Relaxed point defects in Al5PSi18C20N4 (P1)

Each is one defect in a periodic cell, named by the atoms that it adds and removes. Nearby atoms may have rearranged, and its site needn't be the most stable one. Unless it was free, the lattice is the bulk crystal's, which may come from another functional.

One Si vacancy (Al20C80N16P4Si71, charge -3, atomic moments summing to 0.5 μB), loosely relaxed in r2SCAN:
191
Lattice="0.0003 -12.3267 0.0004 10.6796 6.1631 -0.0032 -0.0042 -0.0006 15.1366" pbc="T T T"
P 2.671 -10.772 0.033
Si 0.045 -9.257 0.008
Al 0.013 -6.165 0.001
Si 0.047 -3.079 0.012
Si 5.367 -3.089 0.006
Al 0.065 0.002 0.029
Al 5.327 -0.002 0.006
Si 5.367 3.082 -0.002
Si 2.638 -1.529 0.065
C 2.721 -10.668 1.752
C 2.661 -4.645 1.828
C 8.003 -4.617 1.826
C 2.722 -1.651 1.849
C 8.007 1.534 1.827
C -0.001 -9.238 1.902
C 2.663 -7.692 1.897
C 10.476 -6.167 1.933
C 0 -3.094 1.906
C 5.354 -3.087 1.901
C 8.009 -1.539 1.893
C 5.347 3.079 1.897
C 8.003 4.613 1.892
C 5.336 -6.168 1.977
C 5.325 -0.006 1.975
C 10.673 -0.005 1.977
Si 1.801 -9.286 2.466
Si 4.446 -7.704 2.505
Si 1.768 -6.175 2.492
Si 7.104 -6.175 2.496
Si 4.461 -4.626 2.493
Si 9.812 -4.619 2.522
Si 7.107 -3.073 2.484
Si 1.804 -3.024 2.478
Si 4.383 -1.53 2.493
Si 9.796 -1.536 2.51
Si 7.076 -0.013 2.493
Si 4.392 1.516 2.473
Si 9.81 1.531 2.499
Si 7.104 3.089 2.485
Si 9.802 4.613 2.534
N 1.777 -9.246 4.256
N 4.443 -7.717 4.294
N 1.792 -6.157 4.278
N 7.141 -6.156 4.278
N 4.43 -4.612 4.281
N 9.758 -4.594 4.295
N 1.775 -3.106 4.266
N 7.121 -3.086 4.264
N 4.44 -1.554 4.29
N 9.779 -1.547 4.294
N 7.132 0.007 4.276
N 4.42 1.548 4.267
N 9.765 1.544 4.281
N 7.116 3.065 4.263
N 9.769 4.59 4.309
N 1.743 -0.001 4.494
Al 0.907 -10.828 4.977
Al 3.538 -9.264 4.989
Al 0.897 -7.717 4.979
Al 6.229 -7.707 4.983
Al 3.56 -6.164 4.994
Al 8.926 -6.165 4.996
Al 0.887 -4.615 4.984
Al 6.222 -4.62 4.984
Al 3.538 -3.064 4.991
Al 8.894 -3.079 5.01
Al 0.912 -1.506 4.976
Al 6.203 -1.536 4.978
Al 3.476 -0.005 4.958
Al 8.897 -0.001 4.999
Al 6.191 1.532 4.975
Al 8.892 3.077 5.009
C 0.875 -10.76 6.979
C 3.555 -9.243 6.965
C 0.889 -7.699 6.955
C 6.232 -7.702 6.955
C 3.559 -6.161 6.963
C 8.903 -6.162 6.969
C 0.886 -4.624 6.958
C 6.229 -4.62 6.957
C 3.555 -3.08 6.968
C 8.893 -3.076 6.974
C 0.876 -1.563 6.979
C 6.231 -1.54 6.954
C 3.576 0.002 6.968
C 8.898 0.002 6.966
C 6.227 1.544 6.952
C 8.893 3.079 6.973
Si 1.775 0 7.526
Si 1.771 -9.245 7.565
Si 4.447 -7.706 7.561
Si 1.775 -6.163 7.559
Si 7.123 -6.163 7.561
Si 4.446 -4.619 7.561
Si 9.796 -4.618 7.569
Si 1.771 -3.078 7.567
Si 7.117 -3.077 7.562
Si 4.445 -1.531 7.561
Si 9.791 -1.539 7.564
Si 7.114 0 7.558
Si 4.445 1.532 7.559
Si 9.79 1.54 7.564
Si 7.117 3.079 7.56
Si 9.796 4.618 7.57
C 1.781 -9.238 9.475
C 4.453 -7.701 9.474
C 1.778 -6.163 9.472
C 7.119 -6.164 9.477
C 4.453 -4.624 9.47
C 9.789 -4.623 9.478
C 1.781 -3.083 9.477
C 7.118 -3.08 9.471
C 4.454 -1.541 9.477
C 9.793 -1.539 9.477
C 1.779 -0.001 9.467
C 7.117 0 9.474
C 4.454 1.543 9.47
C 9.793 1.54 9.472
C 7.119 3.085 9.468
C 9.79 4.624 9.483
Si 0.002 -9.248 10.09
Si 2.671 -7.703 10.086
Si 0.002 -6.162 10.1
Si 5.34 -6.162 10.095
Si 2.67 -4.622 10.075
Si 8.013 -4.621 10.078
Si 0.002 -3.082 10.091
Si 5.339 -3.082 10.086
Si 2.672 -1.539 10.088
Si 8.012 -1.542 10.086
Si 0.006 0.002 10.1
Si 5.336 0.001 10.098
Si 2.67 1.54 10.072
Si 8.011 1.543 10.073
Si 5.34 3.079 10.082
Si 8.014 4.622 10.089
C 2.677 -10.778 11.962
C 0.002 -9.25 11.988
C 2.676 -7.701 11.983
C 0.002 -6.161 12.016
C 5.342 -6.161 12.011
C 2.672 -4.621 11.962
C 8.015 -4.619 11.969
C 0.002 -3.085 11.99
C 5.342 -3.088 11.982
C 2.68 -1.543 11.991
C 8.015 -1.543 11.993
C 0.008 0.004 12.014
C 5.339 0.003 12.012
C 8.013 1.546 11.967
C 5.346 3.08 11.975
C 8.019 4.622 11.994
Si 0.918 -10.777 12.627
Si 3.569 -9.248 12.592
Si 0.896 -7.719 12.629
Si 6.235 -7.717 12.625
Si 3.544 -6.152 12.608
Si 8.896 -6.151 12.613
Si 0.912 -4.613 12.618
Si 6.25 -4.614 12.616
Si 3.564 -3.096 12.602
Si 8.906 -3.093 12.598
Si 0.901 -1.552 12.639
Si 6.228 -1.553 12.626
Si 3.539 0.014 12.626
Si 8.885 0.012 12.606
Si 6.245 1.548 12.612
Si 8.907 3.072 12.598
C 1 -10.717 14.511
C 3.577 -9.281 14.491
C 0.904 -7.773 14.491
C 6.25 -7.772 14.486
C 3.451 -6.112 14.502
C 8.804 -6.109 14.507
C 0.988 -4.565 14.515
C 6.332 -4.565 14.512
C 3.573 -3.152 14.508
C 8.908 -3.134 14.533
C 0.913 -1.616 14.49
C 6.239 -1.611 14.488
C 3.444 0.062 14.507
C 8.789 0.053 14.504
C 6.325 1.6 14.51
C 8.909 3.024 14.533
Si 2.641 -7.711 15.133
Si 7.978 -7.701 15.132
Al 5.345 -6.167 15.134
P 2.664 -4.622 15.116
P 8.003 -4.626 15.114
Si 7.964 -1.541 15.129
P 7.991 1.54 15.111

One P vacancy (Al20C80N16P3Si72, charge -5), relaxed in r2SCAN:
191
Lattice="0.0003 -12.3267 0.0004 10.6796 6.1631 -0.0032 -0.0042 -0.0006 15.1366" pbc="T T T"
C 2.662 -4.63 1.83
C 8.013 -4.623 1.826
C 8.006 1.54 1.823
C 0.005 -9.246 1.901
C 2.664 -7.712 1.896
C 0 -3.088 1.9
C 5.335 -3.079 1.898
C 2.664 -1.546 1.897
C 8.011 -1.534 1.899
C 5.339 3.081 1.902
C 8.021 4.62 1.899
C 5.334 -6.17 1.977
C 0.009 -0.011 1.991
C 5.334 0.006 1.992
C 10.673 -0.006 1.977
C 2.675 1.535 2.09
Si 1.809 -9.298 2.479
Si 4.44 -7.712 2.493
Si 1.768 -6.195 2.485
Si 7.104 -6.174 2.482
Si 4.463 -4.634 2.485
Si 9.831 -4.633 2.477
Si 1.784 -3.06 2.478
Si 7.114 -3.069 2.474
Si 9.804 -1.553 2.497
Si 4.438 -1.515 2.492
Si 1.804 0.044 2.493
Si 7.083 -0.009 2.488
Si 4.398 1.535 2.499
Si 9.805 1.528 2.486
Si 7.097 3.093 2.474
Si 9.808 4.641 2.502
N 1.76 -9.212 4.318
N 4.445 -7.711 4.296
N 1.793 -6.15 4.28
N 7.138 -6.155 4.275
N 4.431 -4.613 4.279
N 9.772 -4.614 4.278
N 1.778 -3.1 4.268
N 7.122 -3.09 4.261
N 4.444 -1.552 4.295
N 9.78 -1.547 4.295
N 1.776 -0.035 4.333
N 7.145 0.009 4.281
N 9.77 1.55 4.275
N 4.483 1.554 4.338
N 7.131 3.075 4.264
N 9.783 4.603 4.298
Al 0.903 -10.787 4.979
Al 3.547 -9.255 4.996
Al 0.887 -7.698 4.999
Al 6.228 -7.708 4.982
Al 3.561 -6.17 4.996
Al 8.914 -6.163 4.993
Al 0.884 -4.626 4.982
Al 6.224 -4.624 4.985
Al 3.552 -3.075 4.998
Al 8.902 -3.084 4.996
Al 0.89 -1.547 5.001
Al 6.227 -1.533 4.981
Al 3.559 0.015 4.992
Al 8.905 -0.003 4.993
Al 6.234 1.541 5.002
Al 8.895 3.082 4.998
C 0.886 -4.622 6.95
C 0.887 -10.784 6.958
C 3.56 -9.24 6.969
C 0.885 -7.695 6.966
C 6.233 -7.702 6.955
C 3.559 -6.16 6.965
C 8.899 -6.164 6.962
C 6.228 -4.621 6.958
C 3.557 -3.082 6.966
C 8.896 -3.079 6.964
C 0.887 -1.547 6.967
C 6.232 -1.539 6.954
C 3.562 0.001 6.966
C 8.9 0.003 6.957
C 6.239 1.544 6.968
C 8.899 3.081 6.961
Si 1.778 -9.244 7.571
Si 4.449 -7.706 7.574
Si 1.774 -6.162 7.571
Si 7.12 -6.165 7.572
Si 4.447 -4.623 7.575
Si 9.793 -4.624 7.569
Si 1.773 -3.085 7.568
Si 7.119 -3.078 7.571
Si 4.448 -1.536 7.572
Si 9.788 -1.535 7.57
Si 1.779 0.001 7.57
Si 7.122 0.002 7.57
Si 4.45 1.542 7.573
Si 9.789 1.539 7.565
Si 7.122 3.082 7.571
Si 9.79 4.62 7.57
C 1.776 -9.245 9.462
C 4.451 -7.702 9.475
C 1.775 -6.161 9.469
C 7.117 -6.163 9.481
C 4.451 -4.624 9.478
C 9.791 -4.624 9.465
C 1.774 -3.089 9.459
C 7.115 -3.08 9.476
C 4.45 -1.54 9.472
C 9.784 -1.535 9.466
C 1.778 0.002 9.465
C 7.12 -0.002 9.469
C 4.452 1.541 9.463
C 9.789 1.538 9.464
C 7.121 3.087 9.466
C 9.789 4.62 9.467
Si 0 -9.241 10.095
Si 2.663 -7.709 10.098
Si -0.003 -6.164 10.107
Si 5.335 -6.168 10.117
Si 2.665 -4.624 10.09
Si 8.016 -4.621 10.091
Si -0.002 -3.086 10.093
Si 5.333 -3.078 10.104
Si 2.659 -1.544 10.089
Si 8.01 -1.54 10.102
Si 0.005 -0.003 10.108
Si 5.337 0.007 10.11
Si 2.672 1.543 10.115
Si 8.007 1.542 10.082
Si 5.338 3.074 10.099
Si 8.015 4.62 10.101
C 2.652 -1.557 11.95
C 2.66 -7.705 11.965
C 5.336 -6.166 12.025
C 2.67 -4.622 11.972
C 8.014 -4.619 11.976
C -0.004 -3.091 11.984
C 5.332 -3.082 11.998
C 10.675 -3.075 11.951
C 8.008 -1.544 11.998
C 0.004 -0.008 11.983
C 5.341 0.009 11.987
C 10.673 0.002 12.009
C 2.674 1.544 11.967
C 8.008 1.546 11.968
C 5.346 3.075 11.965
C 8.018 4.624 11.995
Si 0.894 -7.734 12.628
Si 6.229 -7.733 12.648
Si 3.527 -6.175 12.628
Si 8.913 -6.149 12.625
Si 0.905 -4.619 12.617
Si 6.245 -4.614 12.626
Si 3.543 -3.072 12.616
Si 8.922 -3.09 12.616
Si 0.895 -1.542 12.623
Si 6.212 -1.531 12.646
Si 8.878 0.01 12.608
Si 6.225 1.548 12.611
Si 8.902 3.072 12.597
Si 0.906 -10.773 12.681
Si 3.561 -9.251 12.666
Si 3.529 -0.009 12.668
C 0.789 -10.73 14.423
C 3.691 -9.052 14.434
C 3.548 -0.178 14.411
C 0.895 -7.767 14.485
C 6.303 -7.769 14.505
C 3.427 -6.1 14.52
C 8.794 -6.118 14.517
C 0.976 -4.572 14.517
C 6.319 -4.563 14.521
C 3.54 -3.171 14.546
C 8.874 -3.1 14.547
C 0.892 -1.63 14.484
C 6.25 -1.597 14.503
C 8.785 0.058 14.508
C 6.316 1.61 14.51
C 8.911 3.02 14.535
Si 0.069 -9.309 15.09
Si 5.319 -9.22 15.1
Si 2.659 -7.767 15.092
Si 7.997 -7.689 15.124
Al 0.007 -6.184 15.123
Al 5.33 -6.19 15.111
P 2.656 -4.634 15.099
P 8.009 -4.617 15.094
Si 0.036 -3.086 15.122
Si 5.353 -3.069 15.118
Si 2.657 -1.505 15.088
Si 7.958 -1.545 15.121
Al 0.073 0.044 15.115
Al 5.258 0.018 15.117
P 7.972 1.542 15.094

One P vacancy (Al20C80N16P3Si72, charge -4, atomic moments summing to 0.5 μB), loosely relaxed in r2SCAN:
191
Lattice="0.0003 -12.3267 0.0004 10.6796 6.1631 -0.0032 -0.0042 -0.0006 15.1366" pbc="T T T"
Al 0.082 -0.003 0.008
C 2.664 -4.628 1.831
C 8.016 -4.624 1.826
C 8.005 1.539 1.823
C 0.008 -9.246 1.91
C 5.336 -9.246 1.901
C 2.666 -7.708 1.899
C -0.001 -3.089 1.902
C 5.337 -3.081 1.898
C 2.665 -1.547 1.898
C 8.013 -1.537 1.895
C 8.023 4.621 1.896
C 5.337 -6.168 1.977
C 0.01 -0.011 1.997
C 5.33 0.006 1.988
C 10.674 -0.005 1.978
C 2.663 1.537 2.075
Si 1.815 -9.293 2.493
Si 4.443 -7.709 2.497
Si 1.769 -6.192 2.49
Si 7.103 -6.176 2.486
Si 4.464 -4.633 2.488
Si 9.829 -4.635 2.489
Si 1.784 -3.061 2.482
Si 7.114 -3.07 2.477
Si 4.44 -1.517 2.496
Si 9.802 -1.545 2.504
Si 1.806 0.041 2.503
Si 7.081 -0.009 2.487
Si 4.394 1.536 2.498
Si 9.803 1.528 2.49
Si 7.096 3.093 2.475
Si 9.807 4.637 2.51
N 1.761 -9.211 4.321
N 4.446 -7.711 4.296
N 7.14 -6.155 4.275
N 1.792 -6.149 4.282
N 4.432 -4.613 4.279
N 9.774 -4.613 4.282
N 1.778 -3.099 4.268
N 7.124 -3.091 4.261
N 4.445 -1.553 4.295
N 9.781 -1.547 4.296
N 1.778 -0.034 4.335
N 7.144 0.009 4.278
N 9.769 1.55 4.276
N 4.476 1.554 4.331
N 7.13 3.074 4.262
N 9.784 4.604 4.3
Al 0.904 -10.787 4.984
Al 3.549 -9.254 5
Al 0.888 -7.696 5.004
Al 6.228 -7.708 4.982
Al 3.561 -6.168 4.997
Al 8.914 -6.164 4.997
Al 0.883 -4.625 4.984
Al 6.224 -4.624 4.985
Al 3.552 -3.076 4.999
Al 8.902 -3.082 5.001
Al 0.892 -1.547 5.004
Al 6.227 -1.534 4.981
Al 3.561 0.012 4.995
Al 8.903 -0.002 4.995
Al 6.23 1.541 4.998
Al 8.894 3.082 5
C 0.887 -10.784 6.96
C 3.559 -9.24 6.972
C 0.885 -7.695 6.969
C 6.232 -7.702 6.954
C 3.558 -6.161 6.965
C 8.9 -6.164 6.964
C 0.885 -4.622 6.951
C 6.228 -4.621 6.957
C 3.557 -3.082 6.966
C 8.897 -3.079 6.967
C 0.887 -1.547 6.969
C 6.232 -1.539 6.953
C 3.563 0.001 6.968
C 8.9 0.002 6.959
C 6.238 1.543 6.966
C 8.899 3.082 6.963
Si 1.778 -9.243 7.569
Si 4.448 -7.705 7.572
Si 1.774 -6.16 7.57
Si 7.119 -6.166 7.569
Si 4.447 -4.623 7.572
Si 9.793 -4.624 7.568
Si 1.774 -3.085 7.567
Si 7.117 -3.079 7.568
Si 4.448 -1.537 7.57
Si 9.788 -1.536 7.571
Si 1.78 0.001 7.569
Si 7.12 0.001 7.568
Si 4.45 1.542 7.571
Si 9.788 1.539 7.565
Si 7.121 3.082 7.568
Si 9.79 4.619 7.571
C 1.776 -9.244 9.464
C 4.451 -7.702 9.475
C 1.775 -6.161 9.469
C 7.116 -6.165 9.479
C 4.451 -4.624 9.475
C 9.789 -4.625 9.467
C 1.774 -3.089 9.459
C 7.115 -3.08 9.474
C 4.45 -1.541 9.472
C 9.785 -1.537 9.471
C 1.778 0.001 9.467
C 7.118 -0.002 9.469
C 4.452 1.541 9.465
C 9.788 1.538 9.465
C 7.12 3.086 9.465
C 9.789 4.621 9.471
Si 0 -9.244 10.089
Si 2.664 -7.706 10.094
Si -0.002 -6.163 10.103
Si 5.334 -6.167 10.113
Si 2.666 -4.623 10.086
Si 8.011 -4.622 10.085
Si -0.002 -3.087 10.09
Si 5.332 -3.08 10.1
Si 2.661 -1.547 10.087
Si 8.008 -1.54 10.096
Si 0.004 -0.003 10.102
Si 5.336 0.004 10.107
Si 2.673 1.543 10.101
Si 8.006 1.542 10.079
Si 5.339 3.076 10.096
Si 8.013 4.619 10.096
C 2.661 -7.704 11.965
C 5.335 -6.167 12.023
C 2.67 -4.622 11.97
C 8.011 -4.62 11.973
C 5.332 -3.082 11.996
C 10.671 -3.077 11.959
C 2.654 -1.557 11.951
C 8.007 -1.54 11.995
C 0.001 -0.007 11.99
C 5.34 0.007 11.989
C 10.673 0.002 12.008
C 2.687 1.546 11.967
C 8.006 1.545 11.966
C 5.347 3.075 11.965
C 10.673 3.07 11.98
C 8.017 4.619 11.993
Si 0.923 -10.777 12.614
Si 0.897 -7.726 12.624
Si 6.228 -7.731 12.645
Si 3.529 -6.17 12.626
Si 8.901 -6.155 12.612
Si 0.906 -4.619 12.616
Si 6.241 -4.615 12.621
Si 3.544 -3.077 12.613
Si 8.908 -3.087 12.599
Si 0.898 -1.553 12.623
Si 6.213 -1.534 12.643
Si 8.878 0.014 12.608
Si 6.225 1.548 12.613
Si 8.901 3.068 12.597
Si 3.567 -9.24 12.662
Si 3.531 -0.015 12.666
C 0.765 -10.733 14.408
C 3.672 -9.067 14.439
C 3.511 -0.147 14.42
C 0.906 -7.761 14.485
C 6.301 -7.764 14.503
C 3.431 -6.096 14.519
C 8.816 -6.108 14.511
C 0.981 -4.574 14.516
C 6.325 -4.563 14.517
C 3.546 -3.169 14.545
C 8.897 -3.122 14.536
C 0.898 -1.641 14.483
C 6.254 -1.599 14.502
C 8.787 0.058 14.507
C 6.312 1.61 14.512
C 8.911 3.018 14.535
Si 0.063 -9.255 15.126
Si 5.316 -9.223 15.105
Si 2.669 -7.753 15.101
Si 8.001 -7.693 15.124
Al 0.007 -6.176 15.127
Al 5.333 -6.186 15.115
P 2.659 -4.63 15.103
P 8.007 -4.622 15.101
Si 0.035 -3.095 15.127
Si 5.358 -3.072 15.122
Si 2.66 -1.511 15.094
Si 7.966 -1.541 15.12
Al 5.249 0.019 15.116
P 7.971 1.542 15.096

One interstitial N atom (Al20C80N17P4Si72, charge +3), loosely relaxed in r2SCAN:
193
Lattice="0.0003 -12.3267 0.0004 10.6796 6.1631 -0.0032 -0.0042 -0.0006 15.1366" pbc="T T T"
Si 0.035 -3.088 0.007
Si 5.38 3.076 0.001
C 2.665 -4.624 1.828
C 8.007 -4.623 1.814
C 2.673 1.539 1.834
C 8.011 1.538 1.831
C 0.003 -9.246 1.9
C 2.675 -7.704 1.901
C 5.308 -3.082 1.867
C 2.665 -1.541 1.893
C 8.009 -1.542 1.882
C 5.341 3.081 1.904
C 10.676 3.08 1.907
C 8.012 4.623 1.897
C 0 -6.158 1.977
C 5.338 -6.164 1.983
C -0.001 -0.011 1.976
C 5.338 -0.005 1.983
Si 7.07 -3.071 2.41
Si 1.783 -9.235 2.49
Si 4.458 -7.696 2.515
Si 1.765 -6.174 2.497
Si 7.102 -6.175 2.494
Si 4.456 -4.635 2.489
Si 9.815 -4.646 2.459
Si 1.772 -3.072 2.489
Si 4.442 -1.53 2.5
Si 9.802 -1.519 2.47
Si 1.764 -0.011 2.495
Si 7.102 -0.008 2.494
Si 4.472 1.532 2.503
Si 9.804 1.533 2.503
Si 7.116 3.092 2.489
Si 9.792 4.628 2.513
N 7.038 -3.09 4.18
N 1.785 -9.252 4.276
N 4.451 -7.712 4.301
N 1.795 -6.156 4.282
N 7.145 -6.147 4.286
N 4.416 -4.611 4.276
N 9.775 -4.617 4.268
N 1.778 -3.09 4.268
N 4.427 -1.551 4.288
N 9.788 -1.546 4.282
N 1.795 0.01 4.28
N 7.144 0.001 4.287
N 9.773 1.547 4.29
N 4.438 1.552 4.287
N 7.128 3.074 4.268
N 9.786 4.617 4.303
Al 8.821 -3.079 4.644
Al 6.201 -1.528 4.948
Al 0.898 -10.788 4.977
Al 3.569 -9.242 5.009
Al 0.905 -7.7 4.98
Al 6.238 -7.704 4.99
Al 3.565 -6.167 4.993
Al 8.91 -6.167 5.001
Al 0.887 -4.622 4.991
Al 6.195 -4.632 4.953
Al 3.544 -3.081 4.999
Al 0.895 -1.541 4.989
Al 3.565 0.005 4.987
Al 8.91 0.002 5.002
Al 6.231 1.545 4.991
Al 8.898 3.083 5.004
C 8.428 -3.069 6.589
C 6.216 -4.641 6.946
C 6.205 -1.502 6.942
C 0.965 -10.792 6.96
C 3.594 -9.24 6.975
C 0.962 -7.694 6.964
C 6.261 -7.693 6.961
C 3.587 -6.166 6.964
C 8.929 -6.131 6.986
C 0.902 -4.624 6.965
C 3.559 -3.08 6.973
C 0.907 -1.541 6.964
C 3.586 0.015 6.959
C 8.923 -0.036 6.986
C 6.257 1.541 6.962
C 8.911 3.081 6.971
N 9.43 -3.092 7.313
Si 1.845 -9.24 7.6
Si 4.483 -7.703 7.583
Si 7.137 -6.174 7.597
Si 1.827 -6.13 7.587
Si 4.402 -4.629 7.593
Si 1.778 -3.084 7.583
Si 4.394 -1.536 7.601
Si 1.825 -0.043 7.593
Si 7.132 0.018 7.599
Si 4.483 1.55 7.583
Si 9.812 1.558 7.585
Si 7.134 3.086 7.579
Si 9.814 4.598 7.586
Si 10.003 -4.845 7.72
Si 6.771 -3.071 7.671
Si 10 -1.33 7.724
C 1.802 -9.244 9.487
C 4.471 -7.701 9.483
C 1.797 -6.162 9.489
C 7.132 -6.163 9.485
C 4.464 -4.624 9.482
C 9.826 -4.636 9.534
C 1.79 -3.082 9.482
C 7.128 -3.077 9.472
C 4.461 -1.54 9.49
C 9.826 -1.53 9.541
C 1.798 -0.007 9.491
C 7.13 0 9.486
C 4.47 1.539 9.478
C 9.806 1.539 9.483
C 7.132 3.085 9.477
C 9.806 4.622 9.488
Si 0.047 -9.248 10.14
Si 2.698 -7.703 10.11
Si 5.35 -6.169 10.117
Si 2.679 -4.618 10.1
Si 8.017 -4.639 10.095
Si 0.013 -3.086 10.11
Si 5.319 -3.085 10.131
Si 2.679 -1.55 10.117
Si 8.019 -1.523 10.11
Si 5.348 0.007 10.117
Si 2.696 1.538 10.097
Si 8.022 1.55 10.093
Si 5.354 3.08 10.101
Si 8.023 4.614 10.106
Si 0.035 -6.127 10.157
Si 0.036 -0.04 10.158
C 0.016 -9.251 12.012
C 2.687 -7.707 12.005
C 0.014 -6.157 12.042
C 5.35 -6.162 12.02
C 2.681 -4.62 11.98
C 8.022 -4.616 11.969
C 0.007 -3.088 12
C 5.346 -3.088 12.002
C 2.684 -1.545 12.007
C 8.024 -1.545 11.996
C 0.014 -0.003 12.042
C 5.349 0.002 12.02
C 2.684 1.543 11.979
C 8.02 1.545 11.974
C 5.348 3.075 11.993
C 8.023 4.619 12
Si 0.926 -10.781 12.632
Si 3.575 -9.256 12.607
Si 0.909 -7.715 12.644
Si 6.238 -7.72 12.632
Si 3.554 -6.153 12.618
Si 8.889 -6.156 12.612
Si 0.92 -4.609 12.633
Si 6.255 -4.621 12.618
Si 3.563 -3.094 12.609
Si 8.913 -3.092 12.601
Si 0.902 -1.564 12.644
Si 6.238 -1.55 12.631
Si 3.554 0.01 12.618
Si 8.89 0.016 12.614
Si 6.256 1.549 12.62
Si 8.909 3.071 12.605
C 0.995 -10.729 14.524
C 3.57 -9.302 14.543
C 0.908 -7.774 14.501
C 6.244 -7.775 14.494
C 3.453 -6.11 14.514
C 8.792 -6.111 14.505
C 0.991 -4.561 14.525
C 6.33 -4.564 14.51
C 3.561 -3.138 14.533
C 8.91 -3.138 14.532
C 0.903 -1.615 14.5
C 6.243 -1.612 14.488
C 3.453 0.052 14.515
C 8.792 0.054 14.508
C 6.33 1.599 14.518
C 8.907 3.026 14.54
Si 0.038 -9.252 15.13
Si 2.637 -7.704 15.133
Si 7.971 -7.704 15.128
Al 0.007 -6.163 15.127
Al 5.348 -6.166 15.133
P 2.658 -4.626 15.112
P 7.998 -4.627 15.097
Si 5.362 -3.088 15.113
Si 2.63 -1.54 15.128
Si 7.972 -1.539 15.112
Al 0.007 -0.006 15.126
Al 5.348 -0.002 15.132
P 2.663 1.538 15.116
P 7.997 1.539 15.11
